Relaxed structures from a DFT study of Fe on Si's site at the 90° Shockley partial in Si (Fd-3m)

They can include metastable forms and reference structures, such as a clean host or a free molecule. Learned potentials proposed many of the starting structures, and made any amorphous part.

The defect in the dipole's cell (FeSi575, net moment 4 μB), relaxed in r2SCAN:
576
Lattice="18.8602 -18.9094 0.0129 21.0645 18.9094 -0.0214 0 0 15.3992" pbc="T T T"
Si 19.637 -16.149 0.019
Si 21.821 -15.337 0.025
Si 15.067 -12.999 0.014
Si 21.724 -12.975 0.024
Si 17.287 -12.204 0.015
Si 23.912 -12.153 0.017
Si 10.546 -9.866 0.016
Si 17.256 -9.839 0.007
Si 23.894 -9.811 0.011
Si 8.261 -5.882 0.011
Si 15.081 -5.906 0.013
Si 21.752 -5.896 0.005
Si 28.345 -5.931 0.021
Si 28.389 -3.586 0.029
Si 15.174 -3.538 0.007
Si 21.858 -3.538 0.006
Si 3.681 -2.755 0.021
Si 17.447 -2.764 0.006
Si 24.093 -2.749 -0.001
Si 17.743 -0.411 0.016
Si 1.081 0.397 0.03
Si 19.98 0.399 -0.006
Si 20.26 2.749 0.006
Si 34.014 2.703 0.014
Si 7.335 2.794 0.003
Si 13.743 2.892 0.017
Si 29.332 3.432 0.046
Si 22.51 3.545 0.005
Si 36.222 3.546 0.005
Si 15.953 3.601 0.008
Si 29.36 5.829 0.021
Si 16.014 5.937 0.01
Si 22.617 5.904 0.004
Si 31.606 6.642 -0.002
Si 18.225 6.709 0.003
Si 24.861 6.679 0.007
Si 24.893 9.046 0.004
Si 11.641 9.061 -0.008
Si 18.248 9.055 0.005
Si 13.848 9.822 0.026
Si 20.455 9.849 -0.001
Si 27.128 9.829 0.015
Si 20.423 12.204 -0.003
Si 27.104 12.205 0.002
Si 16.022 12.938 -0.011
Si 22.632 12.995 -0.005
Si 22.537 15.355 -0.007
Si 18.105 16.132 -0.011
Si 3.347 -0.396 0.082
Si 7.628 0.431 0.072
Si 13.828 12.155 0.058
Si 30.601 -2.856 0.156
Si 13.35 0.609 0.264
Si 31.138 -0.612 0.66
Si 11.135 0.616 1.255
Si 33.34 -0.612 1.66
Si 11.723 -3.427 1.806
Si 10.576 2.867 1.76
Si 16.32 -16.149 1.942
Si 18.521 -15.345 1.943
Si 18.412 -12.989 1.939
Si 25.015 -12.953 1.926
Si 13.892 -12.261 1.937
Si 20.604 -12.162 1.948
Si 13.891 -9.869 1.926
Si 20.564 -9.793 1.891
Si 27.18 -9.817 1.91
Si 16.139 -9.082 1.947
Si 29.401 -9.097 1.927
Si 9.432 -9.041 1.944
Si 22.785 -9.029 1.935
Si 29.401 -6.777 1.933
Si 16.183 -6.705 1.948
Si 22.847 -6.68 1.926
Si 9.438 -6.637 1.931
Si 18.434 -5.932 1.943
Si 25.06 -5.902 1.922
Si 11.692 -5.826 1.87
Si 18.529 -3.555 1.942
Si 25.149 -3.55 1.926
Si 4.834 -3.533 1.95
Si 33.75 -2.901 1.928
Si 14.062 -2.706 1.909
Si 20.776 -2.75 1.929
Si 21.05 -0.397 1.912
Si 27.616 -0.426 1.883
Si 23.322 0.393 1.863
Si 37.708 0.401 1.915
Si 23.622 2.742 1.918
Si 4.068 2.769 1.938
Si 16.967 2.751 1.937
Si 32.73 3.382 1.93
Si 19.193 3.545 1.933
Si 25.916 3.492 1.915
Si 6.221 3.613 1.907
Si 12.71 3.728 1.922
Si 32.716 5.798 1.919
Si 19.296 5.9 1.929
Si 25.988 5.869 1.921
Si 12.732 6.035 1.931
Si 14.948 6.736 1.935
Si 21.521 6.697 1.928
Si 8.335 6.77 1.863
Si 28.267 9.03 1.938
Si 14.953 9.064 1.946
Si 21.555 9.057 1.927
Si 17.152 9.846 1.93
Si 23.78 9.846 1.926
Si 17.118 12.189 1.927
Si 23.756 12.212 1.924
Si 19.31 12.988 1.923
Si 25.98 13.01 1.927
Si 19.212 15.338 1.915
Si 21.397 16.144 1.916
Si 21.08 18.503 1.927
Si 31.594 -6.014 2.021
Si 27.364 -2.783 1.956
Si 7.058 -2.703 1.957
Si 14.531 -0.377 2.01
Si 4.475 0.421 2.002
Si 16.749 0.396 1.962
Si 30.383 2.645 2.03
Si 28.25 6.63 1.96
Si 31.576 -3.689 2.09
Si 6.789 -0.336 2.108
Si 29.813 0.339 2.322
Si 11.233 -0.343 3.463
Si 34.246 0.327 3.678
Si 9.464 3.685 3.695
Si 26.075 -9.067 3.84
Si 12.782 -9.036 3.846
Si 19.607 -6.686 3.847
Si 26.093 -6.739 3.85
Si 12.799 -6.636 3.824
Si 24.098 -2.739 3.848
Si 10.661 -2.65 3.753
Si 24.307 -0.39 3.824
Si 36.563 -0.419 3.785
Si 1.101 0.407 3.847
Si 26.522 0.378 3.775
Si 33.975 2.689 3.829
Si 13.684 2.78 3.828
Si 22.524 3.541 3.844
Si 36.196 3.511 3.837
Si 22.628 5.905 3.847
Si 9.445 6.01 3.765
Si 24.875 6.684 3.844
Si 24.91 9.06 3.846
Si 20.414 12.194 3.848
Si 27.148 12.253 3.847
Si 22.621 12.986 3.846
Si 22.519 15.342 3.841
Si 18.108 16.144 3.838
Si 19.643 -16.142 3.87
Si 21.824 -15.325 3.872
Si 15.041 -13.039 3.859
Si 21.716 -12.968 3.866
Si 17.257 -12.254 3.863
Si 23.914 -12.184 3.859
Si 10.551 -9.872 3.863
Si 17.258 -9.911 3.853
Si 23.869 -9.841 3.857
Fe 19.473 -9.059 3.867
Si 28.309 -6.04 3.854
Si 15.064 -5.88 3.863
Si 21.792 -5.864 3.855
Si 8.324 -5.803 3.864
Si 28.333 -3.732 3.863
Si 34.818 -3.614 3.88
Si 15.133 -3.502 3.869
Si 21.876 -3.516 3.851
Si 8.311 -3.387 3.855
Si 3.655 -2.764 3.865
Si 17.428 -2.755 3.866
Si 3.333 -0.403 3.871
Si 17.728 -0.401 3.921
Si 13.431 0.422 3.901
Si 19.998 0.394 3.871
Si 20.273 2.747 3.854
Si 26.99 2.704 3.876
Si 7.29 2.897 3.858
Si 15.901 3.55 3.857
Si 29.356 5.822 3.916
Si 15.991 5.903 3.859
Si 31.608 6.633 3.855
Si 18.207 6.687 3.853
Si 11.639 6.772 3.852
Si 18.237 9.037 3.85
Si 11.636 9.092 3.859
Si 13.855 9.814 3.878
Si 20.445 9.838 3.852
Si 27.15 9.86 3.855
Si 13.842 12.137 3.91
Si 16.02 12.954 3.862
Si 30.468 -2.872 4.025
Si 29.325 3.424 3.979
Si 7.701 0.606 4.124
Si 29.911 -0.62 4.53
Si 9.905 0.608 5.123
Si 27.698 -0.612 5.522
Si 10.442 2.852 5.627
Si 11.713 -3.437 5.738
Si 33.413 -0.436 5.716
Si 37.695 0.392 5.705
Si 8.35 6.751 5.714
Si 21.102 18.51 5.743
Si 16.295 -16.159 5.788
Si 18.504 -15.358 5.795
Si 18.403 -13 5.791
Si 25.014 -12.938 5.795
Si 13.936 -12.213 5.785
Si 20.601 -12.181 5.79
Si 13.918 -9.838 5.771
Si 20.557 -9.818 5.833
Si 27.187 -9.826 5.758
Si 16.163 -9.069 5.771
Si 29.395 -9.066 5.793
Si 9.431 -9.048 5.789
Si 22.774 -9.05 5.783
Si 16.198 -6.701 5.767
Si 22.827 -6.705 5.786
Si 29.398 -6.744 5.802
Si 9.437 -6.646 5.785
Si 31.603 -6.004 5.843
Si 18.449 -5.937 5.768
Si 25.036 -5.938 5.779
Si 11.685 -5.835 5.762
Si 4.819 -3.55 5.78
Si 18.545 -3.563 5.773
Si 25.096 -3.603 5.779
Si 27.305 -2.894 5.769
Si 20.789 -2.75 5.779
Si 33.705 -2.798 5.785
Si 7.027 -2.706 5.771
Si 14.022 -2.701 5.816
Si 21.068 -0.399 5.791
Si 4.315 0.414 5.822
Si 16.591 0.401 5.843
Si 23.307 0.406 5.772
Si 16.955 2.745 5.783
Si 4.072 2.781 5.782
Si 23.601 2.755 5.781
Si 19.189 3.537 5.776
Si 25.875 3.529 5.781
Si 32.855 3.503 5.787
Si 6.23 3.636 5.801
Si 12.656 3.582 5.754
Si 12.7 5.927 5.762
Si 19.295 5.897 5.776
Si 25.972 5.895 5.78
Si 32.78 5.877 5.776
Si 14.913 6.693 5.784
Si 21.522 6.688 5.773
Si 28.228 6.665 5.81
Si 14.936 9.033 5.799
Si 21.555 9.049 5.773
Si 28.258 9.05 5.787
Si 17.143 9.814 5.776
Si 23.78 9.834 5.772
Si 17.121 12.156 5.773
Si 23.751 12.199 5.768
Si 19.306 12.986 5.771
Si 25.973 12.994 5.77
Si 19.216 15.344 5.766
Si 21.404 16.147 5.767
Si 31.58 -3.682 5.898
Si 6.524 -0.371 5.883
Si 14.268 -0.339 5.946
Si 30.632 2.677 5.89
Si 31.23 0.369 6.177
Si 9.812 -0.373 7.308
Si 26.779 0.333 7.538
Si 10.41 -2.682 7.595
Si 24.457 -0.407 7.64
Si 34.517 0.368 7.602
Si 9.461 3.677 7.587
Si 9.437 6 7.641
Si 19.638 -16.15 7.72
Si 21.823 -15.342 7.72
Si 15.068 -12.999 7.716
Si 21.727 -12.982 7.712
Si 17.288 -12.205 7.719
Si 23.913 -12.154 7.711
Si 10.548 -9.866 7.716
Si 17.26 -9.84 7.716
Si 23.895 -9.812 7.708
Si 12.784 -9.056 7.696
Si 26.105 -9.035 7.686
Si 12.822 -6.671 7.671
Si 19.525 -6.691 7.719
Si 26.133 -6.696 7.702
Si 8.261 -5.882 7.709
Si 15.083 -5.907 7.695
Si 21.752 -5.897 7.71
Si 28.345 -5.931 7.724
Si 28.389 -3.586 7.731
Si 34.809 -3.637 7.685
Si 8.186 -3.509 7.698
Si 15.175 -3.539 7.699
Si 21.858 -3.539 7.71
Si 3.681 -2.755 7.72
Si 17.449 -2.766 7.699
Si 24.093 -2.749 7.701
Si 17.744 -0.413 7.708
Si 36.725 -0.413 7.664
Si 1.081 0.397 7.73
Si 19.98 0.398 7.694
Si 20.26 2.748 7.705
Si 27.025 2.694 7.667
Si 34.014 2.703 7.714
Si 7.335 2.794 7.701
Si 13.742 2.891 7.715
Si 29.332 3.432 7.747
Si 22.51 3.545 7.705
Si 36.222 3.546 7.706
Si 15.952 3.601 7.705
Si 29.36 5.829 7.722
Si 16.014 5.937 7.708
Si 22.617 5.903 7.704
Si 31.607 6.642 7.699
Si 11.643 6.739 7.682
Si 18.224 6.709 7.702
Si 24.861 6.679 7.706
Si 24.892 9.046 7.703
Si 11.641 9.061 7.689
Si 18.247 9.055 7.704
Si 13.847 9.822 7.724
Si 20.455 9.848 7.698
Si 27.128 9.829 7.714
Si 20.423 12.204 7.696
Si 27.104 12.205 7.701
Si 16.021 12.938 7.689
Si 22.631 12.995 7.695
Si 22.537 15.355 7.693
Si 18.105 16.132 7.689
Si 19.483 -9.049 7.753
Si 3.347 -0.396 7.78
Si 7.628 0.43 7.771
Si 13.827 12.155 7.757
Si 30.601 -2.856 7.858
Si 13.349 0.609 7.961
Si 31.138 -0.612 8.362
Si 11.134 0.615 8.954
Si 33.341 -0.608 9.362
Si 11.723 -3.426 9.503
Si 10.575 2.867 9.459
Si 16.322 -16.148 9.643
Si 18.522 -15.346 9.645
Si 18.419 -12.99 9.64
Si 25.017 -12.955 9.621
Si 13.894 -12.257 9.638
Si 20.625 -12.196 9.641
Si 13.889 -9.864 9.63
Si 27.186 -9.818 9.607
Si 16.128 -9.066 9.639
Si 29.405 -9.097 9.626
Si 9.43 -9.041 9.642
Si 22.805 -9.038 9.636
Si 29.404 -6.777 9.633
Si 16.17 -6.689 9.639
Si 22.838 -6.688 9.633
Si 9.438 -6.636 9.629
Si 18.415 -5.903 9.638
Si 25.053 -5.907 9.626
Si 11.692 -5.826 9.566
Si 25.144 -3.555 9.628
Si 4.835 -3.533 9.649
Si 18.521 -3.541 9.641
Si 33.75 -2.898 9.629
Si 14.062 -2.707 9.604
Si 20.772 -2.748 9.63
Si 21.049 -0.397 9.613
Si 27.614 -0.427 9.584
Si 23.321 0.392 9.563
Si 37.708 0.401 9.615
Si 23.621 2.741 9.618
Si 4.072 2.764 9.634
Si 16.967 2.751 9.634
Si 32.731 3.384 9.631
Si 19.193 3.545 9.632
Si 25.914 3.491 9.615
Si 6.223 3.612 9.605
Si 12.71 3.727 9.621
Si 32.718 5.799 9.621
Si 19.296 5.901 9.628
Si 25.987 5.868 9.621
Si 12.732 6.035 9.63
Si 14.948 6.735 9.634
Si 21.52 6.698 9.628
Si 8.337 6.769 9.562
Si 28.266 9.03 9.637
Si 14.953 9.063 9.645
Si 21.555 9.058 9.626
Si 17.152 9.845 9.629
Si 23.78 9.847 9.625
Si 17.118 12.188 9.627
Si 23.756 12.212 9.623
Si 19.31 12.987 9.622
Si 25.98 13.01 9.626
Si 19.212 15.337 9.615
Si 21.397 16.143 9.616
Si 21.08 18.501 9.626
Si 20.599 -9.842 9.656
Si 31.596 -6.013 9.721
Si 27.361 -2.785 9.657
Si 7.059 -2.704 9.656
Si 14.531 -0.378 9.707
Si 4.478 0.416 9.7
Si 16.749 0.396 9.657
Si 30.383 2.645 9.731
Si 28.249 6.63 9.66
Si 31.578 -3.689 9.79
Si 6.791 -0.337 9.807
Si 29.811 0.338 10.023
Si 11.234 -0.343 11.162
Si 34.252 0.335 11.378
Si 9.465 3.684 11.395
Si 26.09 -9.068 11.54
Si 12.772 -9.033 11.546
Si 26.096 -6.74 11.55
Si 12.794 -6.633 11.524
Si 24.078 -2.756 11.547
Si 10.663 -2.65 11.453
Si 24.297 -0.402 11.523
Si 36.565 -0.419 11.484
Si 1.102 0.405 11.546
Si 26.515 0.371 11.475
Si 33.984 2.701 11.528
Si 13.684 2.779 11.527
Si 22.524 3.542 11.544
Si 36.208 3.53 11.536
Si 22.628 5.905 11.547
Si 9.445 6.009 11.464
Si 24.875 6.684 11.543
Si 24.909 9.061 11.545
Si 20.414 12.194 11.548
Si 27.148 12.253 11.546
Si 22.621 12.986 11.546
Si 22.52 15.343 11.541
Si 18.109 16.144 11.538
Si 19.645 -16.146 11.57
Si 21.83 -15.342 11.572
Si 15.061 -13.013 11.558
Si 21.731 -12.993 11.565
Si 17.284 -12.215 11.562
Si 23.922 -12.191 11.559
Si 10.544 -9.871 11.562
Si 17.258 -9.85 11.558
Si 23.891 -9.848 11.556
Si 19.481 -9.056 11.559
Si 19.523 -6.697 11.555
Si 28.311 -6.04 11.554
Si 15.056 -5.872 11.562
Si 21.747 -5.901 11.555
Si 8.325 -5.803 11.563
Si 28.334 -3.733 11.563
Si 34.818 -3.614 11.58
Si 15.129 -3.495 11.568
Si 21.852 -3.547 11.551
Si 8.312 -3.387 11.554
Si 3.656 -2.764 11.565
Si 17.421 -2.74 11.565
Si 3.335 -0.403 11.572
Si 17.724 -0.392 11.62
Si 13.432 0.42 11.6
Si 19.997 0.398 11.571
Si 20.272 2.749 11.554
Si 26.985 2.699 11.576
Si 7.291 2.896 11.558
Si 15.902 3.548 11.556
Si 29.354 5.821 11.615
Si 15.992 5.901 11.559
Si 31.605 6.633 11.554
Si 18.207 6.686 11.552
Si 11.639 6.771 11.552
Si 18.237 9.037 11.55
Si 11.638 9.091 11.559
Si 13.856 9.813 11.578
Si 20.445 9.838 11.551
Si 27.149 9.861 11.554
Si 13.844 12.136 11.61
Si 16.021 12.953 11.562
Si 30.467 -2.871 11.725
Si 29.322 3.421 11.679
Si 7.701 0.606 11.823
Si 29.91 -0.62 12.23
Si 9.906 0.607 12.823
Si 27.696 -0.614 13.221
Si 10.442 2.852 13.328
Si 11.713 -3.436 13.439
Si 33.414 -0.433 13.413
Si 37.695 0.394 13.404
Si 8.351 6.75 13.416
Si 21.101 18.509 13.443
Si 16.297 -16.157 13.486
Si 18.504 -15.357 13.492
Si 18.408 -12.999 13.489
Si 25.016 -12.939 13.5
Si 13.936 -12.208 13.483
Si 20.615 -12.205 13.489
Si 20.587 -9.851 13.467
Si 13.91 -9.832 13.468
Si 27.193 -9.827 13.461
Si 16.145 -9.051 13.479
Si 22.793 -9.055 13.479
Si 29.4 -9.066 13.495
Si 9.427 -9.047 13.489
Si 16.183 -6.683 13.477
Si 22.82 -6.709 13.479
Si 29.4 -6.744 13.501
Si 9.436 -6.646 13.486
Si 31.605 -6.004 13.542
Si 18.425 -5.9 13.475
Si 25.031 -5.941 13.474
Si 11.685 -5.834 13.465
Si 25.092 -3.606 13.477
Si 4.819 -3.55 13.481
Si 18.534 -3.543 13.476
Si 27.302 -2.896 13.467
Si 33.706 -2.796 13.483
Si 7.028 -2.707 13.471
Si 14.022 -2.7 13.52
Si 20.785 -2.748 13.477
Si 21.067 -0.399 13.489
Si 4.317 0.412 13.524
Si 16.591 0.402 13.546
Si 23.305 0.406 13.471
Si 16.955 2.746 13.485
Si 4.075 2.779 13.488
Si 23.6 2.755 13.479
Si 19.189 3.538 13.476
Si 25.874 3.528 13.48
Si 32.856 3.506 13.486
Si 6.232 3.635 13.502
Si 12.657 3.581 13.454
Si 12.7 5.926 13.462
Si 19.294 5.898 13.476
Si 25.971 5.894 13.479
Si 32.781 5.879 13.474
Si 14.914 6.691 13.484
Si 21.522 6.689 13.473
Si 28.227 6.665 13.509
Si 14.936 9.031 13.499
Si 21.555 9.049 13.473
Si 28.256 9.05 13.486
Si 17.144 9.814 13.476
Si 23.78 9.835 13.472
Si 17.122 12.155 13.472
Si 23.752 12.2 13.468
Si 19.306 12.986 13.471
Si 25.973 12.994 13.47
Si 19.216 15.343 13.466
Si 21.403 16.146 13.467
Si 31.581 -3.681 13.596
Si 6.525 -0.371 13.584
Si 14.268 -0.338 13.647
Si 30.633 2.677 13.588
Si 31.23 0.369 13.875
Si 9.813 -0.373 15.009
Si 26.779 0.333 15.237
Si 10.41 -2.681 15.296
Si 24.457 -0.407 15.338
Si 34.517 0.369 15.301
Si 9.461 3.677 15.288
Si 9.437 5.999 15.343
Si 12.782 -9.056 15.396
Si 19.478 -9.045 15.371
Si 26.104 -9.034 15.386
Si 12.82 -6.67 15.376
Si 19.524 -6.687 15.399
Si 26.134 -6.695 15.397
Si 34.809 -3.637 15.383
Si 8.186 -3.508 15.399
Si 36.725 -0.413 15.362
Si 27.025 2.694 15.366
Si 11.643 6.738 15.383
